Relaxed structures from a DFT study of Sn on Ga's site in GaN (P63mc)

They can include metastable forms and reference structures, such as a clean host or a free molecule. Learned potentials proposed many of the starting structures, and made any amorphous part.

A periodic cell (Ga77N78Sn, charge +1), relaxed in HSE06:
156
Lattice="11.1469 -2.7582 5.178 -1.5924 -8.2745 10.356 6.3697 -5.5163 -10.356" pbc="T T T"
N 7.96 -6.435 -8.405
Ga 6.368 -7.358 -7.765
N 6.368 -7.351 -5.816
N 9.548 -7.357 -5.816
N 12.719 -7.361 -5.82
N 4.774 -4.599 -5.801
Ga 6.376 -9.19 -5.189
Ga 4.775 -6.441 -5.172
Ga 7.961 -6.44 -5.171
Ga 11.132 -6.436 -5.178
N 6.378 -9.187 -3.234
N 9.555 -9.194 -3.227
N 12.739 -9.194 -3.228
N 15.922 -9.193 -3.228
N 4.776 -6.437 -3.223
N 7.964 -6.435 -3.224
N 11.145 -6.436 -3.228
N 3.184 -3.681 -3.223
N 6.369 -3.679 -3.224
Ga 4.777 -10.083 -2.643
Ga 7.967 -10.111 -2.596
Ga 11.147 -10.114 -2.592
Ga 14.324 -10.118 -2.589
Ga 9.554 -7.355 -2.589
Ga 12.73 -7.358 -2.588
Ga 15.89 -7.374 -2.554
Ga 6.373 -7.347 -2.593
Ga 4.778 -4.598 -2.59
Ga 7.963 -4.595 -2.59
N 6.446 -12.915 -0.668
N 4.777 -10.025 -0.668
N 7.96 -10.115 -0.638
N 11.148 -10.113 -0.638
N 14.331 -10.11 -0.639
N 9.555 -7.355 -0.637
N 12.739 -7.355 -0.638
N 3.179 -7.336 -0.64
N 6.375 -7.339 -0.64
N 4.781 -4.597 -0.638
N 7.964 -4.594 -0.639
N 11.148 -4.6 -0.639
N 3.197 -1.851 -0.64
Sn 4.776 -11.952 -0.015
Ga 8.017 -11.946 0.005
Ga 11.159 -11.95 -0.002
Ga 14.329 -11.948 -0.011
Ga 6.403 -9.151 0.005
Ga 9.562 -9.19 -0.001
Ga 12.738 -9.192 -0.002
Ga 4.778 -6.429 0
Ga 7.97 -6.427 -0.002
Ga 11.147 -6.437 -0.001
Ga 14.326 -6.436 0.006
Ga 3.19 -3.688 -0.002
Ga 6.371 -3.678 -0.003
Ga 9.556 -3.683 -0.011
Ga 1.613 -0.97 0.004
N 9.549 -14.709 1.95
N 14.323 -11.944 1.945
N 7.961 -6.44 1.95
N 3.184 -3.679 1.95
N 9.551 -3.689 1.945
N 4.776 -11.953 2.03
N 7.961 -11.953 1.952
N 11.146 -11.951 1.952
N 3.185 -9.195 1.951
N 6.368 -9.197 1.951
N 9.552 -9.196 1.951
N 12.735 -9.192 1.95
N 1.59 -6.436 1.953
N 4.777 -6.438 1.951
N 11.145 -6.437 1.952
N 6.367 -3.679 1.95
Ga 6.402 -12.89 2.625
Ga 9.56 -12.874 2.591
Ga 12.736 -12.869 2.583
Ga 4.777 -10.076 2.625
Ga 7.965 -10.112 2.595
Ga 11.145 -10.111 2.588
Ga 14.326 -10.104 2.584
Ga 6.37 -7.35 2.591
Ga 9.554 -7.357 2.588
Ga 12.737 -7.355 2.588
Ga 3.183 -7.348 2.589
Ga 1.592 -4.596 2.585
Ga 4.775 -4.598 2.587
Ga 7.955 -4.604 2.582
Ga 11.146 -4.602 2.582
Ga 3.187 -1.846 2.59
Ga 6.36 -1.843 2.582
N 14.255 -15.673 4.509
N 9.553 -12.871 4.542
N 12.741 -12.873 4.541
N 1.596 -10.116 4.54
N 7.961 -10.114 4.544
N 11.146 -10.112 4.541
N 3.186 -7.358 4.539
N 6.366 -7.362 4.541
N 9.553 -7.356 4.541
N 12.737 -7.349 4.541
N 1.594 -4.596 4.537
N 4.773 -4.6 4.539
N 7.947 -4.611 4.536
N 11.145 -4.593 4.54
N 6.373 -12.872 4.557
N 4.777 -10.111 4.557
Ga 12.682 -14.705 5.182
Ga 4.776 -11.953 5.186
Ga 7.966 -11.948 5.188
Ga 11.14 -11.947 5.178
Ga 14.298 -11.908 5.182
Ga 3.18 -9.192 5.184
Ga 6.373 -9.194 5.188
Ga 9.554 -9.194 5.18
Ga 12.73 -9.184 5.178
Ga 1.598 -6.433 5.167
Ga 4.777 -6.438 5.176
Ga 7.956 -6.448 5.178
Ga 11.144 -6.442 5.177
Ga 3.184 -3.679 5.176
Ga 6.359 -3.684 5.176
Ga 9.53 -3.728 5.181
N 12.738 -14.712 7.128
N 7.964 -11.95 7.136
N 11.148 -11.953 7.131
N 3.184 -9.195 7.133
N 6.372 -9.195 7.136
N 9.555 -9.194 7.133
N 1.603 -6.433 7.122
N 4.781 -6.436 7.127
N 7.963 -6.437 7.13
N 11.145 -6.434 7.13
Ga 0.026 -7.37 7.713
Ga 9.555 -12.873 7.765
Ga 12.736 -12.871 7.77
Ga 1.598 -10.121 7.763
Ga 4.778 -10.115 7.766
Ga 7.964 -10.112 7.771
Ga 11.146 -10.113 7.768
Ga 3.195 -7.356 7.761
Ga 6.37 -7.355 7.764
Ga 9.555 -7.356 7.768
N 4.779 -10.115 9.717
N 7.965 -10.112 9.728
N 11.148 -10.114 9.726
N 3.204 -7.359 9.715
N 6.374 -7.354 9.716
N 9.557 -7.354 9.726
Ga 11.147 -11.959 10.346
Ga 6.366 -9.192 10.345
Ga 3.192 -9.198 10.354
Ga 9.556 -9.193 10.353
N 11.149 -11.964 12.301
N 6.358 -9.19 12.301
N 9.554 -9.194 12.334
Ga 7.936 -10.128 12.891

A periodic cell (Ga77N78Sn, charge +1), relaxed in DD-r2SCAN (18.4% exact exchange):
156
Lattice="11.0986 -2.7462 5.1569 -1.5855 -8.2385 10.3138 6.342 -5.4924 -10.3138" pbc="T T T"
N 7.925 -6.406 -8.371
Ga 6.339 -7.325 -7.733
N 6.34 -7.318 -5.792
N 9.505 -7.324 -5.793
N 12.662 -7.329 -5.797
N 4.753 -4.579 -5.776
Ga 6.348 -9.15 -5.167
Ga 4.754 -6.413 -5.15
Ga 11.083 -6.408 -5.157
Ga 7.925 -6.412 -5.149
N 9.514 -9.153 -3.214
N 12.683 -9.153 -3.215
N 15.852 -9.152 -3.215
N 6.351 -9.146 -3.221
N 4.755 -6.409 -3.21
N 7.929 -6.406 -3.21
N 11.096 -6.407 -3.215
N 3.17 -3.665 -3.21
N 6.341 -3.662 -3.21
Ga 7.932 -10.067 -2.585
Ga 11.098 -10.07 -2.581
Ga 14.261 -10.073 -2.578
Ga 4.756 -10.038 -2.632
Ga 6.345 -7.314 -2.582
Ga 9.513 -7.323 -2.578
Ga 12.674 -7.325 -2.577
Ga 4.757 -4.577 -2.579
Ga 7.928 -4.575 -2.579
Ga 15.82 -7.342 -2.542
N 6.419 -12.859 -0.666
N 4.756 -9.979 -0.666
N 7.925 -10.071 -0.635
N 11.099 -10.069 -0.636
N 14.268 -10.066 -0.636
N 3.164 -7.303 -0.637
N 6.347 -7.305 -0.637
N 9.513 -7.323 -0.635
N 12.684 -7.322 -0.635
N 4.76 -4.577 -0.636
N 7.929 -4.573 -0.636
N 11.1 -4.58 -0.637
N 3.184 -1.843 -0.638
Sn 4.755 -11.9 -0.015
Ga 7.983 -11.894 0.005
Ga 11.111 -11.897 -0.001
Ga 14.267 -11.895 -0.01
Ga 12.682 -9.152 -0.001
Ga 6.375 -9.11 0.005
Ga 9.52 -9.15 -0.001
Ga 4.757 -6.4 0
Ga 7.935 -6.398 -0.002
Ga 11.098 -6.409 -0.001
Ga 14.263 -6.408 0.007
Ga 3.176 -3.672 -0.001
Ga 6.344 -3.661 -0.003
Ga 9.515 -3.666 -0.011
Ga 1.606 -0.966 0.004
N 9.507 -14.645 1.942
N 7.926 -11.9 1.944
N 11.097 -11.898 1.944
N 14.26 -11.892 1.937
N 3.171 -9.155 1.943
N 6.34 -9.156 1.944
N 9.51 -9.155 1.943
N 12.679 -9.151 1.942
N 1.582 -6.407 1.945
N 4.756 -6.41 1.943
N 7.926 -6.412 1.942
N 11.096 -6.409 1.944
N 3.17 -3.663 1.942
N 6.339 -3.663 1.942
N 9.509 -3.673 1.937
N 4.755 -11.901 2.024
Ga 6.374 -12.834 2.616
Ga 9.518 -12.817 2.581
Ga 12.68 -12.813 2.573
Ga 7.93 -10.067 2.585
Ga 11.096 -10.067 2.578
Ga 14.263 -10.059 2.574
Ga 4.755 -10.032 2.616
Ga 3.168 -7.315 2.579
Ga 6.342 -7.318 2.581
Ga 9.512 -7.324 2.578
Ga 12.681 -7.322 2.578
Ga 1.585 -4.575 2.575
Ga 4.754 -4.578 2.577
Ga 7.919 -4.584 2.572
Ga 11.097 -4.582 2.572
Ga 3.173 -1.837 2.58
Ga 6.331 -1.834 2.572
N 14.19 -15.605 4.49
N 6.346 -12.816 4.539
N 9.511 -12.815 4.524
N 12.685 -12.816 4.522
N 1.588 -10.072 4.522
N 4.756 -10.067 4.539
N 7.926 -10.069 4.525
N 11.097 -10.068 4.523
N 3.172 -7.325 4.52
N 6.338 -7.329 4.523
N 9.511 -7.324 4.522
N 12.681 -7.317 4.523
N 1.586 -4.575 4.518
N 4.751 -4.58 4.52
N 7.911 -4.591 4.518
N 11.096 -4.572 4.522
Ga 1.591 -6.404 5.146
Ga 12.626 -14.641 5.161
Ga 4.755 -11.901 5.165
Ga 7.932 -11.896 5.168
Ga 11.091 -11.894 5.158
Ga 14.236 -11.854 5.161
Ga 3.166 -9.151 5.164
Ga 6.345 -9.154 5.168
Ga 9.512 -9.153 5.16
Ga 12.674 -9.143 5.158
Ga 4.756 -6.409 5.155
Ga 7.921 -6.42 5.157
Ga 11.095 -6.413 5.157
Ga 3.17 -3.663 5.155
Ga 6.33 -3.667 5.156
Ga 9.487 -3.712 5.16
N 12.682 -14.647 7.099
N 7.929 -11.897 7.107
N 11.1 -11.9 7.102
N 3.17 -9.154 7.104
N 6.344 -9.155 7.108
N 9.513 -9.153 7.105
N 1.596 -6.404 7.093
N 4.76 -6.407 7.098
N 7.929 -6.409 7.102
N 11.096 -6.405 7.101
Ga 9.513 -12.817 7.734
Ga 12.681 -12.814 7.738
Ga 1.591 -10.076 7.732
Ga 4.757 -10.07 7.735
Ga 7.93 -10.068 7.741
Ga 11.097 -10.068 7.737
Ga 0.026 -7.338 7.682
Ga 3.181 -7.324 7.73
Ga 6.343 -7.323 7.733
Ga 9.513 -7.324 7.737
N 4.758 -10.071 9.678
N 7.93 -10.067 9.689
N 11.099 -10.07 9.687
N 3.19 -7.327 9.676
N 6.346 -7.322 9.676
N 9.515 -7.322 9.686
Ga 11.099 -11.907 10.304
Ga 3.178 -9.158 10.312
Ga 6.338 -9.151 10.303
Ga 9.515 -9.153 10.312
N 11.1 -11.912 12.251
N 9.513 -9.153 12.285
N 6.329 -9.15 12.251
Ga 7.9 -10.084 12.838

A periodic cell (Ga77N78Sn, charge +1), relaxed in r2SCAN:
156
Lattice="11.1433 -2.7573 5.1844 -1.5919 -8.2718 10.3687 6.3676 -5.5145 -10.3687" pbc="T T T"
N 7.957 -6.433 -8.416
Ga 6.365 -7.355 -7.773
N 9.544 -7.354 -5.824
N 12.713 -7.358 -5.828
N 6.366 -7.348 -5.824
N 4.771 -4.598 -5.807
Ga 6.374 -9.187 -5.194
Ga 4.773 -6.439 -5.177
Ga 7.957 -6.438 -5.176
Ga 11.127 -6.434 -5.183
N 6.376 -9.183 -3.239
N 9.552 -9.19 -3.232
N 12.734 -9.19 -3.233
N 15.916 -9.19 -3.233
N 4.774 -6.435 -3.228
N 7.961 -6.432 -3.228
N 11.141 -6.433 -3.232
N 3.182 -3.68 -3.228
N 6.367 -3.677 -3.229
Ga 4.776 -10.078 -2.645
Ga 7.964 -10.107 -2.598
Ga 11.142 -10.11 -2.593
Ga 14.319 -10.114 -2.591
Ga 9.551 -7.352 -2.591
Ga 12.725 -7.355 -2.589
Ga 15.883 -7.372 -2.555
Ga 6.37 -7.344 -2.594
Ga 4.776 -4.596 -2.592
Ga 7.96 -4.593 -2.592
N 6.45 -12.914 -0.672
N 4.775 -10.014 -0.672
N 7.958 -10.111 -0.639
N 11.144 -10.109 -0.64
N 14.326 -10.106 -0.641
N 9.551 -7.352 -0.639
N 12.735 -7.352 -0.639
N 3.177 -7.332 -0.642
N 6.373 -7.334 -0.642
N 4.779 -4.595 -0.64
N 7.961 -4.591 -0.641
N 11.144 -4.598 -0.641
N 3.197 -1.85 -0.642
Sn 4.774 -11.948 -0.014
Ga 8.016 -11.941 0.006
Ga 11.156 -11.945 0
Ga 14.324 -11.944 -0.009
Ga 9.559 -9.187 0
Ga 12.733 -9.189 0
Ga 6.401 -9.146 0.007
Ga 4.776 -6.426 0.001
Ga 7.967 -6.423 -0.001
Ga 11.143 -6.435 0
Ga 14.321 -6.433 0.008
Ga 3.189 -3.687 0
Ga 6.369 -3.676 -0.002
Ga 9.553 -3.681 -0.01
Ga 1.613 -0.97 0.006
N 14.318 -11.94 1.946
N 9.548 -3.688 1.946
N 9.545 -14.704 1.951
N 4.774 -11.949 2.039
N 7.958 -11.948 1.954
N 11.142 -11.946 1.954
N 3.183 -9.191 1.953
N 6.366 -9.193 1.953
N 9.548 -9.192 1.953
N 12.73 -9.188 1.952
N 1.589 -6.433 1.954
N 4.775 -6.435 1.953
N 7.958 -6.437 1.951
N 11.141 -6.435 1.953
N 3.183 -3.678 1.951
N 6.365 -3.678 1.952
Ga 6.4 -12.886 2.631
Ga 9.557 -12.869 2.596
Ga 12.732 -12.864 2.588
Ga 4.775 -10.071 2.631
Ga 7.962 -10.108 2.6
Ga 11.142 -10.107 2.593
Ga 14.321 -10.1 2.589
Ga 9.55 -7.354 2.592
Ga 12.732 -7.352 2.593
Ga 3.181 -7.345 2.594
Ga 6.367 -7.347 2.596
Ga 1.591 -4.594 2.59
Ga 4.774 -4.596 2.592
Ga 7.952 -4.602 2.587
Ga 11.142 -4.6 2.587
Ga 3.186 -1.845 2.594
Ga 6.357 -1.841 2.586
N 14.243 -15.671 4.511
N 9.55 -12.867 4.547
N 12.736 -12.867 4.546
N 1.595 -10.113 4.545
N 7.958 -10.11 4.549
N 11.142 -10.108 4.546
N 3.185 -7.355 4.544
N 6.364 -7.359 4.546
N 9.549 -7.353 4.546
N 12.733 -7.346 4.546
N 1.593 -4.594 4.541
N 4.771 -4.598 4.543
N 7.943 -4.61 4.541
N 11.141 -4.591 4.545
N 6.371 -12.868 4.562
N 4.775 -10.107 4.563
Ga 12.676 -14.699 5.19
Ga 4.774 -11.949 5.193
Ga 7.964 -11.944 5.196
Ga 11.136 -11.942 5.186
Ga 14.293 -11.902 5.19
Ga 3.179 -9.188 5.192
Ga 6.371 -9.191 5.196
Ga 9.55 -9.19 5.188
Ga 12.725 -9.18 5.186
Ga 1.597 -6.43 5.174
Ga 4.775 -6.435 5.184
Ga 7.953 -6.446 5.186
Ga 11.139 -6.439 5.185
Ga 3.183 -3.678 5.184
Ga 6.356 -3.682 5.184
Ga 9.526 -3.727 5.189
N 12.733 -14.706 7.136
N 7.961 -11.945 7.144
N 11.144 -11.948 7.139
N 3.183 -9.191 7.141
N 6.369 -9.192 7.144
N 9.551 -9.19 7.141
N 1.603 -6.43 7.13
N 4.779 -6.433 7.135
N 7.96 -6.435 7.138
N 11.141 -6.431 7.138
Ga 0.026 -7.367 7.723
Ga 9.551 -12.868 7.776
Ga 12.732 -12.866 7.781
Ga 1.597 -10.117 7.774
Ga 4.776 -10.111 7.777
Ga 7.962 -10.108 7.782
Ga 11.142 -10.109 7.779
Ga 3.194 -7.353 7.772
Ga 6.368 -7.352 7.775
Ga 9.551 -7.353 7.779
N 4.777 -10.111 9.728
N 7.962 -10.108 9.739
N 11.144 -10.11 9.737
N 3.204 -7.357 9.726
N 6.372 -7.351 9.727
N 9.553 -7.351 9.736
Ga 11.143 -11.955 10.359
Ga 3.191 -9.195 10.368
Ga 6.363 -9.188 10.359
Ga 9.553 -9.19 10.367
N 11.145 -11.96 12.315
N 6.355 -9.187 12.314
N 9.551 -9.19 12.347
Ga 7.932 -10.124 12.907
